Relaxed structures: In0.9375Ga0.0625As0.9375Sb0.0625/In0.8125Al0.1875As0.8125Sb0.1875 on InAs(001)

Each layer is strained to the substrate's lattice, and an alloy is one quasirandom cell.

A superlattice of the two layers (Al4As42GaIn43Sb6), relaxed in r2SCAN:
96
Lattice="8.6069 0 0 0 8.6069 0 0 0 36.539" pbc="T T T"
In 8.58 4.314 0.714
In 4.338 0.062 0.839
In 4.306 4.235 0.783
In 8.548 8.598 0.802
As 2.127 4.307 2.247
As 6.46 4.288 2.285
As 2.146 8.605 2.295
As 6.442 0.013 2.391
In 2.16 2.175 3.793
In 2.172 6.433 3.807
In 6.427 6.416 3.837
In 6.437 2.189 3.857
As 0.012 2.156 5.29
As 0.004 6.451 5.302
As 4.284 2.255 5.386
As 4.292 6.351 5.396
In 0.002 0.016 6.789
In 4.298 0.001 6.813
In 0.005 4.288 6.795
Ga 4.296 4.3 6.815
As 2.238 4.283 8.22
As 6.367 4.282 8.215
As 2.137 0.019 8.313
As 6.467 0.019 8.307
In 2.089 6.427 9.741
In 6.516 6.429 9.746
In 2.172 2.179 9.824
In 6.436 2.176 9.827
As 0.005 2.179 11.328
As 0.005 6.428 11.334
As 4.301 2.162 11.377
Sb 4.298 6.449 11.389
In 0.021 0.006 12.837
In 0.006 4.296 12.899
In 4.287 0.094 12.978
In 4.303 4.214 13.004
As 6.493 0.013 14.39
As 2.119 0.026 14.463
As 2.129 4.276 14.48
As 6.485 4.286 14.463
In 6.475 2.117 15.948
In 6.464 6.483 15.926
In 2.139 2.15 16.033
In 2.153 6.455 15.965
As 4.348 2.128 17.5
As 8.57 2.131 17.505
As 4.328 6.475 17.467
As 8.594 6.476 17.474
In 8.6 0.001 19.034
In 4.431 4.317 18.977
In 8.501 4.305 18.958
In 4.328 8.589 19.053
As 2.147 0.038 20.548
Sb 2.15 4.26 20.542
As 6.482 4.372 20.64
As 6.48 8.529 20.597
Al 6.553 6.476 21.968
In 6.465 2.117 22.106
In 2.047 6.538 22.083
In 2.159 2.062 22.233
Sb 4.419 6.483 23.515
As 8.464 6.491 23.528
As 4.351 2.1 23.702
As 8.573 2.113 23.699
In 8.503 4.355 25.092
In 4.41 4.268 25.17
In 8.565 8.549 25.203
In 4.327 0.003 25.285
Sb 2.136 4.39 26.744
As 6.475 4.401 26.779
As 2.129 8.513 26.757
As 6.468 8.515 26.785
In 6.464 2.144 28.177
Al 6.458 6.476 28.159
Al 2.153 6.557 28.25
In 2.144 2.066 28.285
As 4.339 6.501 29.514
As 8.577 6.502 29.509
As 4.352 2.128 29.736
As 8.56 2.125 29.723
In 4.415 4.382 31.11
In 8.512 4.365 31.073
In 4.357 8.546 31.214
In 8.561 8.563 31.186
Sb 2.14 4.309 32.68
As 2.138 8.603 32.656
As 6.486 4.413 32.754
As 6.479 8.506 32.792
In 6.464 2.159 34.214
Al 6.559 6.456 34.166
In 2.147 2.051 34.291
In 2.042 6.557 34.266
Sb 4.411 6.474 35.701
As 8.472 6.485 35.732
As 4.324 2.127 35.769
As 8.587 2.122 35.786
